Relaxed structures from a DFT study of Re at the Σ13 (510)[001] symmetric tilt grain boundary in bcc Mo

They can include metastable forms and reference structures, such as a clean host or a free molecule. Learned potentials proposed many of the starting structures, and made any amorphous part.

A slab (125 Mo and 1 Re atoms), relaxed in r2SCAN with the first 18 atoms held:
126
Lattice="4.7262 8.0329 0 -4.7262 8.0329 0 0 0 38.15" pbc="T T F"
Mo -0.001 0.581 16.855
Mo -1.576 8.614 16.855
Mo 1.574 8.614 16.855
Mo -0.001 3.778 17.191
Mo -1.576 11.811 17.191
Mo 1.574 11.811 17.191
Mo -3.152 6.834 18.464
Mo -0.001 6.834 18.464
Mo 3.15 6.834 18.464
Mo -3.152 9.975 18.459
Mo -0.001 9.975 18.459
Mo 3.15 9.975 18.459
Mo -0.001 3.777 19.731
Mo -1.576 11.81 19.731
Mo 1.574 11.81 19.731
Mo -0.001 0.579 20.065
Mo -1.576 8.612 20.065
Mo 1.574 8.612 20.065
Mo -1.575 4.212 6.513
Mo 1.574 4.209 6.542
Mo -0.003 12.245 6.513
Mo -1.579 7.396 7.114
Mo 1.574 7.383 7.111
Mo 0.001 15.43 7.114
Mo -0.009 2.517 7.54
Mo -1.57 10.55 7.54
Mo 1.574 10.557 7.535
Mo -3.152 5.58 8.123
Mo -0.003 5.581 8.123
Mo 3.151 5.581 8.123
Mo -3.152 8.639 8.74
Mo -0.001 8.63 8.739
Mo 3.149 8.63 8.739
Mo -1.571 3.688 9.411
Re 1.574 3.682 9.41
Mo -0.007 11.721 9.411
Mo -1.577 6.795 10.059
Mo 1.574 6.783 10.053
Mo -0.001 14.828 10.059
Mo 0.001 1.84 10.614
Mo -1.579 9.873 10.614
Mo 1.574 9.866 10.619
Mo 0.001 4.942 11.223
Mo -1.579 12.976 11.223
Mo 1.574 12.979 11.229
Mo -3.152 8.028 11.873
Mo 0.001 8.02 11.875
Mo 3.148 8.02 11.875
Mo -1.576 3.085 12.464
Mo 1.574 3.088 12.456
Mo -0.002 11.118 12.464
Mo -1.578 6.18 13.145
Mo 1.574 6.18 13.14
Mo 0 14.213 13.145
Mo -0.001 1.227 13.717
Mo -1.576 9.26 13.717
Mo 1.574 9.258 13.721
Mo -0.001 4.348 14.279
Mo -1.576 12.381 14.279
Mo 1.574 12.381 14.282
Mo -3.152 7.411 15.008
Mo -0.001 7.41 15.009
Mo 3.15 7.411 15.009
Mo -3.152 10.496 15.474
Mo -0.001 10.495 15.478
Mo 3.15 10.495 15.478
Mo -1.577 5.631 16.271
Mo 1.574 5.631 16.269
Mo -0.001 13.664 16.271
Mo -1.576 5.63 20.657
Mo 1.574 5.63 20.657
Mo -0.001 13.663 20.657
Mo -3.152 10.499 21.437
Mo -0.001 10.498 21.437
Mo 3.15 10.498 21.437
Mo -3.152 7.411 21.909
Mo -0.001 7.411 21.909
Mo 3.15 7.411 21.909
Mo -0.001 4.348 22.64
Mo -1.577 12.382 22.64
Mo 1.574 12.382 22.64
Mo -0.001 1.227 23.199
Mo -1.577 9.26 23.199
Mo 1.574 9.26 23.199
Mo -1.577 6.184 23.797
Mo 1.574 6.184 23.797
Mo -0.001 14.217 23.797
Mo -1.577 3.098 24.465
Mo 1.574 3.098 24.465
Mo -0.001 11.131 24.464
Mo -3.152 8.029 25.033
Mo -0.001 8.03 25.034
Mo 3.15 8.03 25.034
Mo -0.001 4.948 25.68
Mo -1.577 12.981 25.68
Mo 1.574 12.981 25.68
Mo -0.001 1.856 26.3
Mo -1.577 9.889 26.3
Mo 1.574 9.889 26.3
Mo -1.577 6.798 26.915
Mo 1.574 6.798 26.915
Mo -0.001 14.831 26.915
Mo -1.577 3.701 27.545
Mo 1.574 3.701 27.545
Mo -0.001 11.735 27.545
Mo -3.152 8.651 28.104
Mo -0.001 8.651 28.104
Mo 3.149 8.651 28.104
Mo -3.152 5.546 28.745
Mo -0.001 5.546 28.745
Mo 3.149 5.546 28.745
Mo -0.002 2.456 29.432
Mo -1.577 10.489 29.432
Mo 1.574 10.489 29.432
Mo -1.577 7.434 30.031
Mo 1.574 7.434 30.031
Mo -0.002 15.467 30.032
Mo -1.577 4.39 30.625
Mo 1.574 4.39 30.625
Mo -0.002 12.423 30.625
Mo -3.151 9.247 31.052
Mo -0.002 9.245 31.052
Mo 3.149 9.25 31.052
Mo -3.152 6.084 31.649
Mo -0.001 6.085 31.649
Mo 3.149 6.083 31.649

A slab (125 Mo and 1 Re atoms), relaxed in r2SCAN with the first 18 atoms held:
126
Lattice="4.7262 8.0329 0 -4.7262 8.0329 0 0 0 38.15" pbc="T T F"
Mo -0.001 0.581 16.855
Mo -1.576 8.614 16.855
Mo 1.574 8.614 16.855
Mo -0.001 3.778 17.191
Mo -1.576 11.811 17.191
Mo 1.574 11.811 17.191
Mo -3.152 6.834 18.464
Mo -0.001 6.834 18.464
Mo 3.15 6.834 18.464
Mo -3.152 9.975 18.459
Mo -0.001 9.975 18.459
Mo 3.15 9.975 18.459
Mo -0.001 3.777 19.731
Mo -1.576 11.81 19.731
Mo 1.574 11.81 19.731
Mo -0.001 0.579 20.065
Mo -1.576 8.612 20.065
Mo 1.574 8.612 20.065
Mo -1.576 4.217 6.505
Mo 1.574 4.219 6.506
Mo -0.001 12.251 6.505
Mo -1.575 7.396 7.108
Mo 1.575 7.392 7.108
Mo -0.003 15.428 7.108
Mo -0.001 2.526 7.527
Mo -1.576 10.559 7.527
Mo 1.574 10.559 7.527
Mo -3.152 5.577 8.118
Mo -0.001 5.577 8.119
Mo 3.15 5.577 8.119
Mo -3.152 8.632 8.734
Mo -0.001 8.632 8.734
Mo 3.15 8.632 8.734
Mo -1.577 3.689 9.407
Mo 1.574 3.689 9.407
Mo -0.001 11.722 9.407
Mo -1.576 6.793 10.054
Mo 1.574 6.793 10.054
Mo -0.001 14.826 10.054
Mo -0.001 1.839 10.616
Mo -1.576 9.872 10.616
Mo 1.574 9.872 10.616
Mo -0.001 4.946 11.226
Mo -1.576 12.979 11.226
Mo 1.574 12.979 11.226
Mo -3.152 8.028 11.87
Mo -0.001 8.027 11.87
Mo 3.15 8.027 11.87
Mo -1.576 3.086 12.464
Mo 1.574 3.087 12.464
Mo -0.001 11.12 12.464
Mo -1.576 6.179 13.14
Mo 1.574 6.179 13.14
Mo -0.001 14.212 13.14
Mo -0.001 1.227 13.719
Mo -1.576 9.26 13.719
Mo 1.574 9.26 13.719
Mo -0.001 4.349 14.28
Mo -1.577 12.382 14.28
Mo 1.574 12.382 14.28
Mo -3.152 7.411 15.007
Mo -0.001 7.411 15.007
Mo 3.15 7.411 15.007
Mo -3.152 10.495 15.478
Mo -0.001 10.495 15.478
Mo 3.15 10.495 15.478
Mo -1.576 5.632 16.269
Mo 1.574 5.632 16.269
Mo -0.001 13.665 16.269
Mo -1.576 5.63 20.656
Mo 1.574 5.63 20.656
Mo -0.001 13.664 20.656
Mo -3.152 10.499 21.437
Mo -0.001 10.499 21.437
Mo 3.15 10.499 21.437
Mo -3.152 7.411 21.91
Mo -0.001 7.411 21.909
Mo 3.15 7.411 21.91
Mo -0.001 4.35 22.64
Mo -1.576 12.383 22.64
Mo 1.574 12.383 22.64
Mo -0.001 1.229 23.201
Mo -1.576 9.261 23.199
Mo 1.574 9.261 23.199
Mo -1.577 6.186 23.795
Mo 1.575 6.186 23.795
Mo -0.001 14.219 23.796
Mo -1.577 3.099 24.464
Mo 1.575 3.099 24.464
Mo -0.001 11.132 24.463
Mo -3.152 8.031 25.037
Mo -0.001 8.03 25.032
Mo 3.149 8.031 25.037
Mo -0.001 4.95 25.679
Mo -1.575 12.983 25.678
Mo 1.573 12.983 25.678
Mo -0.001 1.859 26.304
Mo -1.576 9.889 26.3
Mo 1.573 9.889 26.3
Mo -1.575 6.796 26.915
Mo 1.573 6.796 26.915
Mo -0.001 14.834 26.916
Mo -1.577 3.701 27.541
Mo 1.575 3.701 27.541
Mo -0.001 11.736 27.544
Mo -0.001 8.649 28.105
Mo -3.154 8.656 28.106
Mo 3.152 8.656 28.106
Mo -3.151 5.546 28.746
Mo -0.001 5.533 28.743
Mo 3.148 5.546 28.746
Re -0.001 2.456 29.425
Mo -1.577 10.489 29.43
Mo 1.575 10.489 29.43
Mo -1.577 7.431 30.035
Mo 1.574 7.431 30.036
Mo -0.002 15.473 30.035
Mo -1.56 4.375 30.611
Mo 1.558 4.375 30.612
Mo -0.002 12.427 30.623
Mo -0.004 9.256 31.048
Mo 3.161 9.272 31.05
Mo -3.162 9.264 31.05
Mo -3.153 6.101 31.642
Mo -0.002 6.085 31.644
Mo 3.15 6.098 31.642

A slab (125 Mo and 1 Re atoms), relaxed in r2SCAN with the first 18 atoms held:
126
Lattice="4.7262 8.0329 0 -4.7262 8.0329 0 0 0 38.15" pbc="T T F"
Mo -0.001 0.581 16.855
Mo -1.576 8.614 16.855
Mo 1.574 8.614 16.855
Mo -0.001 3.778 17.191
Mo -1.576 11.811 17.191
Mo 1.574 11.811 17.191
Mo -3.152 6.834 18.464
Mo -0.001 6.834 18.464
Mo 3.15 6.834 18.464
Mo -3.152 9.975 18.459
Mo -0.001 9.975 18.459
Mo 3.15 9.975 18.459
Mo -0.001 3.777 19.731
Mo -1.576 11.81 19.731
Mo 1.574 11.81 19.731
Mo -0.001 0.579 20.065
Mo -1.576 8.612 20.065
Mo 1.574 8.612 20.065
Mo -1.577 4.218 6.505
Mo 1.574 4.218 6.505
Mo -0.001 12.251 6.505
Mo -1.576 7.396 7.108
Mo 1.574 7.394 7.108
Mo -0.002 15.428 7.108
Mo -0.001 2.526 7.527
Mo -1.577 10.559 7.527
Mo 1.574 10.559 7.527
Mo -3.152 5.577 8.118
Mo -0.001 5.577 8.118
Mo 3.15 5.577 8.119
Mo -3.152 8.632 8.733
Mo -0.001 8.632 8.733
Mo 3.15 8.632 8.733
Mo -1.577 3.689 9.407
Mo 1.574 3.689 9.407
Mo -0.001 11.722 9.407
Mo -1.577 6.793 10.054
Mo 1.574 6.793 10.054
Mo -0.001 14.826 10.054
Mo -0.001 1.839 10.616
Mo -1.577 9.872 10.616
Mo 1.574 9.872 10.616
Mo -0.001 4.946 11.226
Mo -1.577 12.979 11.226
Mo 1.574 12.979 11.226
Mo -3.152 8.028 11.87
Mo -0.001 8.027 11.87
Mo 3.15 8.027 11.87
Mo -1.577 3.087 12.464
Mo 1.574 3.087 12.464
Mo -0.001 11.12 12.464
Mo -1.576 6.179 13.14
Mo 1.574 6.179 13.14
Mo -0.001 14.212 13.14
Mo -0.001 1.227 13.719
Mo -1.577 9.26 13.719
Mo 1.574 9.26 13.719
Mo -0.001 4.349 14.28
Mo -1.577 12.382 14.279
Mo 1.574 12.382 14.279
Mo -3.152 7.411 15.007
Mo -0.001 7.411 15.007
Mo 3.15 7.411 15.007
Mo -3.152 10.495 15.478
Mo -0.001 10.495 15.478
Mo 3.15 10.495 15.478
Mo -1.576 5.632 16.269
Mo 1.574 5.632 16.269
Mo -0.001 13.665 16.269
Mo -1.577 5.631 20.657
Mo 1.574 5.631 20.658
Mo -0.001 13.664 20.657
Mo -3.152 10.5 21.437
Mo -0.001 10.499 21.437
Mo 3.149 10.499 21.437
Mo -3.152 7.412 21.91
Mo -0.001 7.412 21.91
Mo 3.149 7.412 21.91
Mo -0.002 4.35 22.64
Mo -1.577 12.383 22.64
Mo 1.574 12.383 22.64
Mo -0.002 1.228 23.198
Mo -1.577 9.261 23.198
Mo 1.574 9.261 23.199
Mo -1.577 6.186 23.797
Mo 1.574 6.187 23.8
Mo -0.002 14.219 23.797
Mo -1.577 3.1 24.463
Mo 1.573 3.1 24.465
Mo -0.002 11.133 24.463
Mo -3.153 8.032 25.034
Mo -0.002 8.032 25.036
Mo 3.149 8.032 25.036
Mo -0.003 4.951 25.68
Mo -1.577 12.984 25.68
Mo 1.573 12.981 25.68
Mo -0.001 1.858 26.297
Mo -1.579 9.891 26.297
Mo 1.573 9.89 26.3
Mo -1.58 6.802 26.916
Mo 1.573 6.8 26.927
Mo 0 14.835 26.917
Mo -1.579 3.701 27.541
Mo 1.573 3.703 27.544
Mo -0.001 11.734 27.541
Mo -3.153 8.655 28.107
Mo -0.004 8.654 28.106
Mo 3.15 8.654 28.106
Mo -3.153 5.544 28.743
Mo -0.007 5.547 28.743
Mo 3.153 5.547 28.744
Mo 0.003 2.461 29.43
Mo -1.584 10.494 29.43
Mo 1.573 10.491 29.431
Mo -1.581 7.435 30.034
Re 1.573 7.444 30.033
Mo 0 15.468 30.034
Mo -1.587 4.382 30.62
Mo 1.573 4.389 30.609
Mo 0.007 12.416 30.621
Mo -3.153 9.305 31.046
Mo 0.03 9.203 31.062
Mo 3.115 9.204 31.062
Mo -3.155 6.061 31.648
Mo 0.017 6.122 31.631
Mo 3.128 6.123 31.632

A slab (125 Mo and 1 Re atoms), relaxed in r2SCAN with the first 18 atoms held:
126
Lattice="4.7262 8.0329 0 -4.7262 8.0329 0 0 0 38.15" pbc="T T F"
Mo -0.001 0.581 16.855
Mo -1.576 8.614 16.855
Mo 1.574 8.614 16.855
Mo -0.001 3.778 17.191
Mo -1.576 11.811 17.191
Mo 1.574 11.811 17.191
Mo -3.152 6.834 18.464
Mo -0.001 6.834 18.464
Mo 3.15 6.834 18.464
Mo -3.152 9.975 18.459
Mo -0.001 9.975 18.459
Mo 3.15 9.975 18.459
Mo -0.001 3.777 19.731
Mo -1.576 11.81 19.731
Mo 1.574 11.81 19.731
Mo -0.001 0.579 20.065
Mo -1.576 8.612 20.065
Mo 1.574 8.612 20.065
Mo -1.575 4.218 6.505
Mo 1.576 4.219 6.505
Mo 0 12.252 6.505
Mo -1.575 7.396 7.108
Mo 1.575 7.395 7.108
Mo 0 15.428 7.108
Mo 0 2.527 7.527
Mo -1.575 10.56 7.527
Mo 1.576 10.56 7.527
Mo -3.151 5.578 8.118
Mo 0 5.578 8.118
Mo 3.151 5.578 8.118
Mo -3.151 8.633 8.733
Mo 0 8.633 8.733
Mo 3.151 8.633 8.733
Mo -1.575 3.69 9.407
Mo 1.575 3.69 9.407
Mo 0 11.723 9.407
Mo -1.575 6.794 10.054
Mo 1.575 6.794 10.054
Mo 0 14.827 10.054
Mo 0 1.839 10.616
Mo -1.575 9.873 10.616
Mo 1.575 9.873 10.616
Mo 0 4.947 11.226
Mo -1.576 12.98 11.226
Mo 1.575 12.98 11.226
Mo -3.151 8.028 11.87
Mo 0 8.028 11.87
Mo 3.151 8.028 11.87
Mo -1.576 3.087 12.464
Mo 1.575 3.087 12.464
Mo 0 11.12 12.464
Mo -1.576 6.18 13.14
Mo 1.575 6.18 13.14
Mo 0 14.213 13.14
Mo -0.001 1.227 13.719
Mo -1.576 9.26 13.719
Mo 1.575 9.26 13.719
Mo 0 4.349 14.279
Mo -1.576 12.382 14.279
Mo 1.575 12.382 14.279
Mo -3.151 7.412 15.007
Mo -0.001 7.412 15.007
Mo 3.15 7.412 15.007
Mo -3.151 10.495 15.479
Mo -0.001 10.495 15.478
Mo 3.15 10.495 15.478
Mo -1.576 5.632 16.269
Mo 1.575 5.632 16.269
Mo -0.001 13.665 16.269
Mo -1.577 5.631 20.656
Mo 1.574 5.631 20.656
Mo -0.001 13.664 20.656
Mo -3.152 10.5 21.437
Mo -0.001 10.499 21.437
Mo 3.15 10.499 21.437
Mo -3.152 7.412 21.912
Mo -0.001 7.412 21.91
Mo 3.149 7.412 21.91
Mo -0.002 4.351 22.64
Mo -1.576 12.384 22.64
Mo 1.574 12.384 22.64
Mo -0.001 1.229 23.198
Mo -1.577 9.262 23.198
Mo 1.574 9.262 23.199
Mo -1.577 6.187 23.795
Mo 1.574 6.187 23.796
Mo -0.001 14.22 23.795
Mo -1.576 3.1 24.464
Mo 1.574 3.099 24.466
Mo -0.002 11.133 24.464
Mo -3.152 8.031 25.04
Mo -0.001 8.033 25.033
Mo 3.149 8.033 25.033
Mo -0.003 4.953 25.68
Mo -1.575 12.986 25.68
Mo 1.574 12.982 25.682
Mo -0.003 1.858 26.299
Mo -1.576 9.891 26.299
Mo 1.574 9.888 26.3
Mo -1.581 6.806 26.915
Mo 1.574 6.801 26.917
Mo 0.003 14.839 26.915
Mo -1.582 3.707 27.543
Mo 1.574 3.703 27.536
Mo 0.004 11.74 27.543
Mo 0 8.65 28.105
Mo 3.148 8.65 28.105
Mo -3.152 8.652 28.12
Mo -3.152 5.549 28.75
Mo -0.006 5.545 28.746
Mo 3.154 5.545 28.745
Mo -0.003 2.459 29.421
Mo -1.575 10.492 29.421
Mo 1.574 10.493 29.436
Mo -1.583 7.443 30.047
Mo 1.574 7.442 30.038
Mo 0.004 15.476 30.047
Mo -1.572 4.389 30.63
Re 1.574 4.382 30.558
Mo -0.007 12.422 30.63
Mo 0.013 9.2 31.061
Mo 3.134 9.2 31.061
Mo -3.152 9.422 31.06
Mo -3.152 6.079 31.649
Mo 0.016 6.056 31.643
Mo 3.132 6.056 31.643

A slab (126 Mo and 1 Re atoms), relaxed in r2SCAN with the first 18 atoms held:
127
Lattice="4.7262 8.0329 0 -4.7262 8.0329 0 0 0 38.15" pbc="T T F"
Mo -0.001 0.581 16.855
Mo -1.576 8.614 16.855
Mo 1.574 8.614 16.855
Mo -0.001 3.778 17.191
Mo -1.576 11.811 17.191
Mo 1.574 11.811 17.191
Mo -3.152 6.834 18.464
Mo -0.001 6.834 18.464
Mo 3.15 6.834 18.464
Mo -3.152 9.975 18.459
Mo -0.001 9.975 18.459
Mo 3.15 9.975 18.459
Mo -0.001 3.777 19.731
Mo -1.576 11.81 19.731
Mo 1.574 11.81 19.731
Mo -0.001 0.579 20.065
Mo -1.576 8.612 20.065
Mo 1.574 8.612 20.065
Mo -1.577 4.216 6.505
Mo 1.573 4.217 6.505
Mo -0.002 12.249 6.505
Mo -1.577 7.394 7.107
Mo 1.574 7.391 7.107
Mo -0.003 15.426 7.107
Mo -0.002 2.524 7.527
Mo -1.577 10.557 7.527
Mo 1.573 10.557 7.527
Mo -3.153 5.575 8.118
Mo -0.002 5.575 8.118
Mo 3.149 5.575 8.118
Mo -3.153 8.63 8.733
Mo -0.002 8.63 8.733
Mo 3.149 8.63 8.733
Mo -1.577 3.688 9.406
Mo 1.573 3.688 9.406
Mo -0.002 11.72 9.406
Mo -1.577 6.792 10.054
Mo 1.574 6.792 10.054
Mo -0.002 14.825 10.054
Mo -0.002 1.837 10.616
Mo -1.577 9.87 10.616
Mo 1.574 9.87 10.616
Mo -0.002 4.945 11.225
Mo -1.577 12.977 11.225
Mo 1.574 12.978 11.225
Mo -3.153 8.026 11.87
Mo -0.002 8.026 11.87
Mo 3.149 8.026 11.87
Mo -1.577 3.085 12.463
Mo 1.574 3.085 12.463
Mo -0.002 11.118 12.463
Mo -1.577 6.178 13.14
Mo 1.574 6.178 13.14
Mo -0.002 14.212 13.14
Mo -0.001 1.226 13.719
Mo -1.577 9.259 13.718
Mo 1.574 9.259 13.718
Mo -0.001 4.348 14.279
Mo -1.577 12.381 14.279
Mo 1.574 12.381 14.279
Mo -3.152 7.411 15.007
Mo -0.001 7.411 15.007
Mo 3.149 7.411 15.007
Mo -3.152 10.495 15.478
Mo -0.001 10.495 15.478
Mo 3.149 10.495 15.478
Mo -1.576 5.632 16.268
Mo 1.574 5.632 16.268
Mo -0.001 13.665 16.269
Mo -1.576 5.63 20.656
Mo 1.573 5.63 20.656
Mo -0.001 13.663 20.662
Mo -3.152 10.498 21.436
Mo -0.001 10.497 21.438
Mo 3.15 10.498 21.436
Mo -3.151 7.411 21.911
Mo -0.001 7.41 21.911
Mo 3.149 7.411 21.911
Mo -0.001 4.35 22.645
Mo -1.577 12.381 22.638
Mo 1.575 12.381 22.638
Mo -0.001 1.226 23.197
Mo -1.577 9.258 23.199
Mo 1.574 9.258 23.199
Mo -1.576 6.183 23.792
Mo 1.573 6.183 23.792
Mo -0.001 14.217 23.804
Mo -1.576 3.097 24.463
Mo 1.573 3.097 24.463
Mo -0.001 11.128 24.465
Mo -3.151 8.031 25.044
Mo -0.001 8.029 25.04
Mo 3.148 8.031 25.044
Mo -0.001 4.95 25.691
Mo -1.575 12.981 25.674
Mo 1.572 12.981 25.674
Mo -0.001 1.85 26.29
Mo -1.576 9.887 26.3
Mo 1.573 9.887 26.3
Mo -1.577 6.801 26.908
Mo 1.574 6.801 26.908
Mo -0.001 14.826 26.92
Mo -1.595 3.707 27.549
Mo 1.592 3.707 27.549
Mo -0.001 11.73 27.538
Mo -3.147 8.649 28.13
Mo -0.001 8.646 28.113
Mo 3.144 8.649 28.13
Mo -3.16 5.551 28.734
Mo 3.157 5.551 28.734
Mo -0.002 5.564 28.764
Mo -0.002 2.458 29.347
Mo -1.564 10.489 29.43
Mo 1.561 10.489 29.43
Mo -1.569 7.418 30.043
Mo 1.566 7.418 30.044
Mo -0.002 15.476 30.029
Mo -0.001 12.456 30.602
Mo -1.592 4.337 30.656
Mo 1.589 4.337 30.656
Mo -0.002 9.183 31.071
Mo -3.224 9.307 31.145
Mo 3.221 9.307 31.145
Mo -3.11 6.147 31.656
Mo -0.001 6.053 31.703
Mo 3.107 6.147 31.656
Re -0.002 3.046 32.141

A slab (126 Mo and 1 Re atoms), relaxed in r2SCAN with the first 18 atoms held:
127
Lattice="4.7262 8.0329 0 -4.7262 8.0329 0 0 0 38.15" pbc="T T F"
Mo -0.001 0.581 16.855
Mo -1.576 8.614 16.855
Mo 1.574 8.614 16.855
Mo -0.001 3.778 17.191
Mo -1.576 11.811 17.191
Mo 1.574 11.811 17.191
Mo -3.152 6.834 18.464
Mo -0.001 6.834 18.464
Mo 3.15 6.834 18.464
Mo -3.152 9.975 18.459
Mo -0.001 9.975 18.459
Mo 3.15 9.975 18.459
Mo -0.001 3.777 19.731
Mo -1.576 11.81 19.731
Mo 1.574 11.81 19.731
Mo -0.001 0.579 20.065
Mo -1.576 8.612 20.065
Mo 1.574 8.612 20.065
Re -3.151 9.221 6.023
Mo 1.574 4.2 6.456
Mo -1.536 4.284 6.498
Mo -0.042 12.317 6.498
Mo -1.644 7.448 7.015
Mo 0.067 15.481 7.015
Mo 1.575 7.339 7.092
Mo -0.017 2.48 7.499
Mo -1.56 10.513 7.499
Mo 1.575 10.6 7.548
Mo -3.152 5.591 8.124
Mo 0.007 5.566 8.11
Mo 3.142 5.566 8.11
Mo 0.011 8.637 8.735
Mo 3.138 8.637 8.735
Mo -3.152 8.639 8.817
Mo -1.583 3.7 9.419
Mo 1.575 3.712 9.388
Mo 0.006 11.733 9.419
Mo -1.571 6.797 10.029
Mo 1.575 6.793 10.047
Mo -0.006 14.83 10.029
Mo -0.018 1.85 10.612
Mo -1.559 9.883 10.612
Mo 1.575 9.873 10.623
Mo -0.001 4.953 11.234
Mo -1.576 12.986 11.234
Mo 1.575 12.978 11.222
Mo -3.152 8.027 11.881
Mo 0 8.031 11.869
Mo 3.149 8.031 11.869
Mo -1.579 3.091 12.47
Mo 1.575 3.095 12.452
Mo 0.002 11.124 12.47
Mo -1.575 6.184 13.13
Mo 1.575 6.183 13.135
Mo -0.002 14.217 13.129
Mo 0 1.229 13.72
Mo -1.577 9.262 13.719
Mo 1.575 9.26 13.719
Mo 0 4.35 14.284
Mo -1.577 12.383 14.284
Mo 1.575 12.383 14.274
Mo -3.152 7.413 15.009
Mo -0.001 7.412 15.005
Mo 3.15 7.412 15.005
Mo -3.152 10.499 15.473
Mo -0.001 10.496 15.481
Mo 3.15 10.496 15.481
Mo -1.577 5.632 16.266
Mo 1.575 5.633 16.267
Mo -0.001 13.665 16.265
Mo -1.577 5.631 20.657
Mo 1.575 5.631 20.657
Mo -0.001 13.664 20.657
Mo -3.152 10.499 21.437
Mo -0.001 10.499 21.437
Mo 3.15 10.499 21.437
Mo -3.152 7.412 21.91
Mo -0.001 7.412 21.91
Mo 3.15 7.412 21.91
Mo -0.001 4.35 22.64
Mo -1.577 12.383 22.64
Mo 1.574 12.383 22.64
Mo -0.001 1.228 23.199
Mo -1.576 9.261 23.199
Mo 1.574 9.261 23.199
Mo -1.576 6.186 23.797
Mo 1.574 6.186 23.797
Mo -0.001 14.219 23.797
Mo -1.576 3.1 24.465
Mo 1.574 3.099 24.465
Mo -0.001 11.133 24.465
Mo -3.152 8.031 25.034
Mo -0.001 8.031 25.034
Mo 3.15 8.031 25.034
Mo -0.001 4.95 25.68
Mo -1.576 12.983 25.68
Mo 1.574 12.983 25.68
Mo -0.001 1.858 26.3
Mo -1.576 9.891 26.3
Mo 1.574 9.891 26.3
Mo -1.576 6.801 26.915
Mo 1.574 6.801 26.915
Mo -0.001 14.834 26.915
Mo -1.576 3.704 27.545
Mo 1.574 3.704 27.545
Mo -0.001 11.737 27.545
Mo -3.152 8.654 28.105
Mo -0.001 8.654 28.105
Mo 3.15 8.654 28.105
Mo -3.152 5.549 28.745
Mo -0.001 5.549 28.745
Mo 3.15 5.549 28.745
Mo -0.001 2.459 29.432
Mo -1.577 10.492 29.432
Mo 1.574 10.492 29.432
Mo -1.577 7.437 30.032
Mo 1.575 7.437 30.032
Mo -0.001 15.47 30.032
Mo -1.577 4.393 30.625
Mo 1.574 4.393 30.626
Mo -0.001 12.426 30.626
Mo -0.002 9.249 31.053
Mo -3.151 9.251 31.053
Mo 3.149 9.252 31.053
Mo -3.152 6.088 31.65
Mo -0.001 6.088 31.649
Mo 3.15 6.087 31.65
